Relaxed structures from a DFT study of SiHOC(CF3)(CHC(CF3)(O)) adsorbed on Ir(211)

They can include metastable forms and reference structures, such as a clean host or a free molecule. Learned potentials proposed many of the starting structures, and made any amorphous part.

A slab (C5F6H2Ir120O2Si), relaxed in rev-vdW-DF2 with the first 60 atoms held:
136
Lattice="13.643 0 0 -2.7286 13.3674 0 0 0 27.5" pbc="T T F"
Ir 6.822 0 6
Ir -0.273 1.337 6
Ir 6.276 2.674 6
Ir -0.819 4.01 6
Ir 5.73 5.347 6
Ir -1.364 6.684 6
Ir 5.184 8.02 6
Ir -1.91 9.357 6
Ir 4.639 10.694 6
Ir -2.456 12.031 6
Ir 2.183 0.446 6.788
Ir 8.732 1.782 6.788
Ir 1.637 3.119 6.788
Ir 8.186 4.456 6.788
Ir 1.091 5.792 6.788
Ir 7.64 7.129 6.788
Ir 0.546 8.466 6.788
Ir 7.094 9.803 6.788
Ir 0 11.139 6.788
Ir 6.549 12.476 6.788
Ir 11.187 0.891 7.575
Ir 4.093 2.228 7.575
Ir 10.642 3.565 7.575
Ir 3.547 4.901 7.575
Ir 10.096 6.238 7.575
Ir 3.002 7.575 7.575
Ir 9.55 8.912 7.575
Ir 2.456 10.248 7.575
Ir 9.004 11.585 7.575
Ir 1.91 12.922 7.575
Ir 0 0 8.363
Ir 6.549 1.337 8.363
Ir -0.546 2.674 8.363
Ir 6.003 4.01 8.363
Ir -1.091 5.347 8.363
Ir 5.457 6.684 8.363
Ir -1.637 8.02 8.363
Ir 4.912 9.357 8.363
Ir -2.183 10.694 8.363
Ir 4.366 12.031 8.363
Ir 9.004 0.446 9.151
Ir 1.91 1.782 9.151
Ir 8.459 3.119 9.151
Ir 1.364 4.456 9.151
Ir 7.913 5.792 9.151
Ir 0.819 7.129 9.151
Ir 7.367 8.466 9.151
Ir 0.273 9.803 9.151
Ir 6.822 11.139 9.151
Ir -0.273 12.476 9.151
Ir 4.366 0.891 9.938
Ir 10.914 2.228 9.938
Ir 3.82 3.565 9.938
Ir 10.369 4.901 9.938
Ir 3.274 6.238 9.938
Ir 9.823 7.575 9.938
Ir 2.729 8.912 9.938
Ir 9.277 10.248 9.938
Ir 2.183 11.585 9.938
Ir 8.732 12.922 9.938
Ir 13.344 1.33 10.716
Ir 6.253 2.671 10.717
Ir 12.797 4.006 10.721
Ir 5.704 5.342 10.721
Ir 12.254 6.682 10.714
Ir 5.163 8.012 10.72
Ir 11.705 9.354 10.715
Ir 4.617 10.689 10.717
Ir 11.158 12.026 10.717
Ir 4.071 13.36 10.716
Ir 2.144 0.438 11.454
Ir 8.699 1.783 11.451
Ir 1.597 3.114 11.455
Ir 8.15 4.47 11.496
Ir 1.036 5.782 11.475
Ir 7.614 7.101 11.501
Ir 0.519 8.458 11.452
Ir 7.069 9.784 11.454
Ir -0.038 11.132 11.455
Ir 6.518 12.467 11.452
Ir 11.193 0.905 12.264
Ir 4.097 2.226 12.259
Ir 10.64 3.576 12.267
Ir 3.544 4.903 12.264
Ir 10.107 6.244 12.283
Ir 3.001 7.575 12.262
Ir 9.56 8.886 12.292
Ir 2.466 10.251 12.259
Ir 9.011 11.57 12.268
Ir 1.915 12.923 12.258
Ir 13.636 0.002 13.139
Ir 6.531 1.316 13.134
Ir -0.545 2.672 13.134
Ir 5.984 3.996 13.119
Ir 5.433 6.692 13.125
Ir -1.613 8.04 13.094
Ir 4.906 9.363 13.137
Ir -2.178 10.698 13.13
Ir 4.362 12.027 13.141
Ir -1.079 5.361 13.253
Ir 8.978 0.437 13.776
Ir 1.893 1.776 13.782
Ir 8.418 3.057 13.769
Ir 1.372 4.438 13.795
Ir 0.828 7.156 13.802
Ir 7.33 8.483 13.781
Ir 0.267 9.807 13.78
Ir 6.799 11.131 13.778
Ir -0.294 12.473 13.778
Ir 7.848 5.774 13.859
Ir 4.263 0.868 14.503
Ir 10.816 2.183 14.505
Ir 3.733 3.539 14.507
Ir 3.193 6.219 14.513
Ir 2.646 8.905 14.508
Ir 9.182 10.26 14.502
Ir 2.087 11.573 14.504
Ir 8.625 12.905 14.495
Ir 10.232 4.839 14.558
Ir 9.826 7.621 14.572
Si 12.249 5.34 15.634
O 7.763 5.425 15.849
C 9.086 5.451 16.296
H -0.477 4.563 16.507
C 9.464 6.894 16.543
C 10.797 7.451 16.502
O 11.963 6.717 16.559
F -1.563 9.448 16.771
H 8.696 7.483 17.056
F 8.821 3.276 17.285
C 11.04 8.752 17.269
F 9.948 9.573 17.257
C 9.197 4.55 17.532
F 10.47 4.522 18.011
F 8.407 5.016 18.533
F 11.309 8.485 18.567

A slab (C5F6H2Ir120O2Si), relaxed in rev-vdW-DF2 with the first 60 atoms held:
136
Lattice="13.643 0 0 -2.7286 13.3674 0 0 0 27.5" pbc="T T F"
Ir 6.822 0 6
Ir -0.273 1.337 6
Ir 6.276 2.674 6
Ir -0.819 4.01 6
Ir 5.73 5.347 6
Ir -1.364 6.684 6
Ir 5.184 8.02 6
Ir -1.91 9.357 6
Ir 4.639 10.694 6
Ir -2.456 12.031 6
Ir 2.183 0.446 6.788
Ir 8.732 1.782 6.788
Ir 1.637 3.119 6.788
Ir 8.186 4.456 6.788
Ir 1.091 5.792 6.788
Ir 7.64 7.129 6.788
Ir 0.546 8.466 6.788
Ir 7.094 9.803 6.788
Ir 0 11.139 6.788
Ir 6.549 12.476 6.788
Ir 11.187 0.891 7.575
Ir 4.093 2.228 7.575
Ir 10.642 3.565 7.575
Ir 3.547 4.901 7.575
Ir 10.096 6.238 7.575
Ir 3.002 7.575 7.575
Ir 9.55 8.912 7.575
Ir 2.456 10.248 7.575
Ir 9.004 11.585 7.575
Ir 1.91 12.922 7.575
Ir 0 0 8.363
Ir 6.549 1.337 8.363
Ir -0.546 2.674 8.363
Ir 6.003 4.01 8.363
Ir -1.091 5.347 8.363
Ir 5.457 6.684 8.363
Ir -1.637 8.02 8.363
Ir 4.912 9.357 8.363
Ir -2.183 10.694 8.363
Ir 4.366 12.031 8.363
Ir 9.004 0.446 9.151
Ir 1.91 1.782 9.151
Ir 8.459 3.119 9.151
Ir 1.364 4.456 9.151
Ir 7.913 5.792 9.151
Ir 0.819 7.129 9.151
Ir 7.367 8.466 9.151
Ir 0.273 9.803 9.151
Ir 6.822 11.139 9.151
Ir -0.273 12.476 9.151
Ir 4.366 0.891 9.938
Ir 10.914 2.228 9.938
Ir 3.82 3.565 9.938
Ir 10.369 4.901 9.938
Ir 3.274 6.238 9.938
Ir 9.823 7.575 9.938
Ir 2.729 8.912 9.938
Ir 9.277 10.248 9.938
Ir 2.183 11.585 9.938
Ir 8.732 12.922 9.938
Ir 13.347 1.335 10.722
Ir 6.251 2.668 10.716
Ir 12.802 4.011 10.721
Ir 5.702 5.338 10.716
Ir 12.26 6.67 10.706
Ir 5.158 8.018 10.72
Ir 11.708 9.356 10.72
Ir 4.611 10.688 10.724
Ir 11.166 12.031 10.71
Ir 4.067 13.361 10.719
Ir 2.146 0.44 11.449
Ir 8.694 1.777 11.456
Ir 1.605 3.125 11.456
Ir 8.152 4.452 11.455
Ir 1.054 5.801 11.483
Ir 7.598 7.121 11.465
Ir 0.511 8.454 11.471
Ir 7.061 9.798 11.455
Ir -0.04 11.116 11.486
Ir 6.512 12.468 11.453
Ir 11.195 0.894 12.261
Ir 4.095 2.243 12.256
Ir 10.65 3.566 12.263
Ir 3.546 4.922 12.28
Ir 10.097 6.244 12.265
Ir 2.99 7.568 12.272
Ir 9.542 8.917 12.252
Ir 2.455 10.228 12.292
Ir 9.016 11.583 12.267
Ir 1.911 12.913 12.26
Ir 6.544 1.335 13.137
Ir -0.546 2.681 13.145
Ir 5.996 4.003 13.131
Ir 12.55 5.344 13.136
Ir 5.45 6.677 13.13
Ir 11.993 7.999 13.084
Ir 4.922 9.352 13.122
Ir 4.363 12.027 13.136
Ir 10.908 13.364 13.146
Ir 11.456 10.7 13.27
Ir 8.983 0.441 13.776
Ir 1.883 1.781 13.776
Ir 8.439 3.123 13.78
Ir 1.358 4.46 13.782
Ir 7.88 5.775 13.784
Ir 7.349 8.457 13.784
Ir 0.279 9.833 13.802
Ir 6.773 11.141 13.774
Ir -0.298 12.511 13.784
Ir 0.776 7.141 13.918
Ir 4.272 0.884 14.499
Ir 10.807 2.208 14.502
Ir 3.734 3.514 14.499
Ir 10.264 4.877 14.503
Ir 9.748 7.568 14.52
Ir 9.132 10.251 14.524
Ir 2.107 11.638 14.507
Ir 8.617 12.903 14.501
Ir 3.241 6.193 14.557
Ir 2.693 8.922 14.561
Si 11.428 9.197 15.259
O -0.507 9.034 15.801
C 0.393 7.891 15.91
C 1.672 8.561 16.389
O 3.222 6.64 16.484
C 2.969 7.963 16.562
H 11.034 9.836 16.573
F 12.169 6.588 16.696
F 0.528 5.78 17.028
C -0.183 6.918 16.954
F 5.25 8.44 17.041
H 1.488 9.475 16.964
C 3.989 8.671 17.457
F 3.797 10.012 17.497
F -0.17 7.491 18.188
F 3.883 8.208 18.727

A slab (C5F6H2Ir120O2Si), relaxed in rev-vdW-DF2 with the first 60 atoms held:
136
Lattice="13.643 0 0 -2.7286 13.3674 0 0 0 27.5" pbc="T T F"
Ir 6.822 0 6
Ir -0.273 1.337 6
Ir 6.276 2.674 6
Ir -0.819 4.01 6
Ir 5.73 5.347 6
Ir -1.364 6.684 6
Ir 5.184 8.02 6
Ir -1.91 9.357 6
Ir 4.639 10.694 6
Ir -2.456 12.031 6
Ir 2.183 0.446 6.788
Ir 8.732 1.782 6.788
Ir 1.637 3.119 6.788
Ir 8.186 4.456 6.788
Ir 1.091 5.792 6.788
Ir 7.64 7.129 6.788
Ir 0.546 8.466 6.788
Ir 7.094 9.803 6.788
Ir 0 11.139 6.788
Ir 6.549 12.476 6.788
Ir 11.187 0.891 7.575
Ir 4.093 2.228 7.575
Ir 10.642 3.565 7.575
Ir 3.547 4.901 7.575
Ir 10.096 6.238 7.575
Ir 3.002 7.575 7.575
Ir 9.55 8.912 7.575
Ir 2.456 10.248 7.575
Ir 9.004 11.585 7.575
Ir 1.91 12.922 7.575
Ir 0 0 8.363
Ir 6.549 1.337 8.363
Ir -0.546 2.674 8.363
Ir 6.003 4.01 8.363
Ir -1.091 5.347 8.363
Ir 5.457 6.684 8.363
Ir -1.637 8.02 8.363
Ir 4.912 9.357 8.363
Ir -2.183 10.694 8.363
Ir 4.366 12.031 8.363
Ir 9.004 0.446 9.151
Ir 1.91 1.782 9.151
Ir 8.459 3.119 9.151
Ir 1.364 4.456 9.151
Ir 7.913 5.792 9.151
Ir 0.819 7.129 9.151
Ir 7.367 8.466 9.151
Ir 0.273 9.803 9.151
Ir 6.822 11.139 9.151
Ir -0.273 12.476 9.151
Ir 4.366 0.891 9.938
Ir 10.914 2.228 9.938
Ir 3.82 3.565 9.938
Ir 10.369 4.901 9.938
Ir 3.274 6.238 9.938
Ir 9.823 7.575 9.938
Ir 2.729 8.912 9.938
Ir 9.277 10.248 9.938
Ir 2.183 11.585 9.938
Ir 8.732 12.922 9.938
Ir 13.343 1.329 10.718
Ir 6.25 2.669 10.718
Ir 12.794 4.008 10.724
Ir 5.703 5.343 10.722
Ir 12.25 6.679 10.713
Ir 5.161 8.013 10.72
Ir 11.706 9.352 10.716
Ir 4.617 10.687 10.718
Ir 11.153 12.028 10.719
Ir 4.068 13.362 10.718
Ir 2.142 0.439 11.454
Ir 8.696 1.776 11.45
Ir 1.595 3.114 11.454
Ir 8.152 4.453 11.462
Ir 1.035 5.78 11.471
Ir 7.616 7.121 11.454
Ir 0.514 8.457 11.453
Ir 7.069 9.79 11.456
Ir -0.041 11.132 11.455
Ir 6.518 12.467 11.451
Ir 11.197 0.881 12.263
Ir 4.096 2.228 12.258
Ir 10.645 3.566 12.256
Ir 3.543 4.902 12.262
Ir 10.099 6.264 12.294
Ir 2.999 7.574 12.258
Ir 9.56 8.908 12.306
Ir 2.465 10.251 12.255
Ir 9.01 11.556 12.303
Ir 1.91 12.922 12.255
Ir 6.523 1.319 13.134
Ir 13.094 2.668 13.135
Ir 5.992 4.006 13.134
Ir 5.445 6.687 13.146
Ir -1.619 8.042 13.093
Ir 4.908 9.36 13.138
Ir -2.184 10.701 13.121
Ir 4.362 12.026 13.142
Ir 10.91 13.365 13.143
Ir -1.075 5.365 13.285
Ir 8.964 0.447 13.772
Ir 1.892 1.776 13.782
Ir 8.396 3.075 13.781
Ir 1.369 4.436 13.794
Ir 7.864 5.793 13.785
Ir 0.831 7.152 13.795
Ir 7.328 8.443 13.768
Ir 0.274 9.809 13.772
Ir 6.789 11.136 13.771
Ir -0.292 12.474 13.78
Ir 4.263 0.868 14.502
Ir 10.797 2.188 14.498
Ir 3.731 3.54 14.505
Ir 10.192 4.815 14.484
Ir 3.195 6.218 14.508
Ir 2.651 8.902 14.503
Ir 2.089 11.574 14.502
Ir 8.606 12.925 14.502
Ir 9.854 7.568 14.598
Ir 9.156 10.251 14.565
Si 12.151 5.327 15.647
C 11.04 7.736 16.347
F 11.385 10.16 16.513
H -0.655 4.499 16.555
O 11.852 6.647 16.648
F -0.503 8.881 16.559
O 8.704 9.865 16.566
C 9.613 7.616 16.746
C -1.81 8.948 16.894
C 8.775 8.729 17.11
H 9.362 6.676 17.245
F 6.921 7.497 17.914
C 7.782 8.487 18.265
F 11.771 8.915 18.253
F 7.073 9.581 18.558
F 8.438 8.084 19.378

A slab (C5F6H2Ir120O2Si), relaxed in rev-vdW-DF2 with the first 60 atoms held:
136
Lattice="13.643 0 0 -2.7286 13.3674 0 0 0 27.5" pbc="T T F"
Ir 6.822 0 6
Ir -0.273 1.337 6
Ir 6.276 2.674 6
Ir -0.819 4.01 6
Ir 5.73 5.347 6
Ir -1.364 6.684 6
Ir 5.184 8.02 6
Ir -1.91 9.357 6
Ir 4.639 10.694 6
Ir -2.456 12.031 6
Ir 2.183 0.446 6.788
Ir 8.732 1.782 6.788
Ir 1.637 3.119 6.788
Ir 8.186 4.456 6.788
Ir 1.091 5.792 6.788
Ir 7.64 7.129 6.788
Ir 0.546 8.466 6.788
Ir 7.094 9.803 6.788
Ir 0 11.139 6.788
Ir 6.549 12.476 6.788
Ir 11.187 0.891 7.575
Ir 4.093 2.228 7.575
Ir 10.642 3.565 7.575
Ir 3.547 4.901 7.575
Ir 10.096 6.238 7.575
Ir 3.002 7.575 7.575
Ir 9.55 8.912 7.575
Ir 2.456 10.248 7.575
Ir 9.004 11.585 7.575
Ir 1.91 12.922 7.575
Ir 0 0 8.363
Ir 6.549 1.337 8.363
Ir -0.546 2.674 8.363
Ir 6.003 4.01 8.363
Ir -1.091 5.347 8.363
Ir 5.457 6.684 8.363
Ir -1.637 8.02 8.363
Ir 4.912 9.357 8.363
Ir -2.183 10.694 8.363
Ir 4.366 12.031 8.363
Ir 9.004 0.446 9.151
Ir 1.91 1.782 9.151
Ir 8.459 3.119 9.151
Ir 1.364 4.456 9.151
Ir 7.913 5.792 9.151
Ir 0.819 7.129 9.151
Ir 7.367 8.466 9.151
Ir 0.273 9.803 9.151
Ir 6.822 11.139 9.151
Ir -0.273 12.476 9.151
Ir 4.366 0.891 9.938
Ir 10.914 2.228 9.938
Ir 3.82 3.565 9.938
Ir 10.369 4.901 9.938
Ir 3.274 6.238 9.938
Ir 9.823 7.575 9.938
Ir 2.729 8.912 9.938
Ir 9.277 10.248 9.938
Ir 2.183 11.585 9.938
Ir 8.732 12.922 9.938
Ir 13.338 1.334 10.711
Ir 6.249 2.668 10.719
Ir 12.795 4.005 10.723
Ir 5.704 5.343 10.717
Ir 12.25 6.68 10.713
Ir 5.162 8.02 10.72
Ir 11.704 9.346 10.714
Ir 4.616 10.691 10.722
Ir 11.16 12.024 10.714
Ir 4.066 13.363 10.72
Ir 8.15 4.45 11.45
Ir 2.14 0.441 11.455
Ir 8.697 1.774 11.46
Ir 1.578 3.108 11.474
Ir 1.051 5.783 11.454
Ir 7.607 7.128 11.452
Ir 0.508 8.458 11.454
Ir 7.068 9.803 11.463
Ir -0.035 11.131 11.455
Ir 6.523 12.473 11.454
Ir 11.193 0.87 12.28
Ir 4.093 2.229 12.263
Ir 10.647 3.561 12.26
Ir 3.544 4.903 12.258
Ir 10.098 6.255 12.266
Ir 3.009 7.583 12.258
Ir 9.546 8.939 12.309
Ir 2.459 10.248 12.257
Ir 9.014 11.574 12.305
Ir 1.914 12.922 12.255
Ir 6.541 1.337 13.138
Ir 5.975 4.018 13.133
Ir 12.548 5.354 13.13
Ir 5.444 6.685 13.136
Ir -1.636 8.019 13.136
Ir -2.172 10.688 13.107
Ir 4.35 12.026 13.143
Ir -2.715 13.363 13.09
Ir 4.92 9.367 13.156
Ir -0.521 2.666 13.286
Ir 8.958 0.421 13.782
Ir 1.927 1.762 13.799
Ir 8.386 3.136 13.777
Ir 1.36 4.481 13.793
Ir 7.877 5.781 13.774
Ir 0.805 7.132 13.783
Ir 7.332 8.44 13.774
Ir 0.258 9.797 13.777
Ir 6.776 11.166 13.777
Ir -0.278 12.47 13.778
Ir 4.284 0.866 14.507
Ir 10.723 2.239 14.487
Ir 3.732 3.552 14.507
Ir 10.248 4.892 14.498
Ir 3.186 6.229 14.504
Ir 9.72 7.511 14.504
Ir 2.635 8.897 14.503
Ir 2.086 11.561 14.502
Ir 9.208 10.213 14.565
Ir 8.754 13.009 14.612
Si 12.724 2.601 15.66
H -2.476 12.521 15.959
C 10.118 12.311 16.2
H -0.41 3.719 16.5
C 9.887 10.868 16.455
C 12.129 0.139 16.579
O 8.683 10.332 16.564
O 12.937 1.28 16.686
F -1.399 10.464 16.734
F 10.889 8.79 17.122
C 11.015 10.132 17.195
F 7.397 12.579 17.513
C 11.062 0.163 17.675
F 10.432 1.365 17.706
F 10.969 10.475 18.507
F 8.909 13.347 18.888
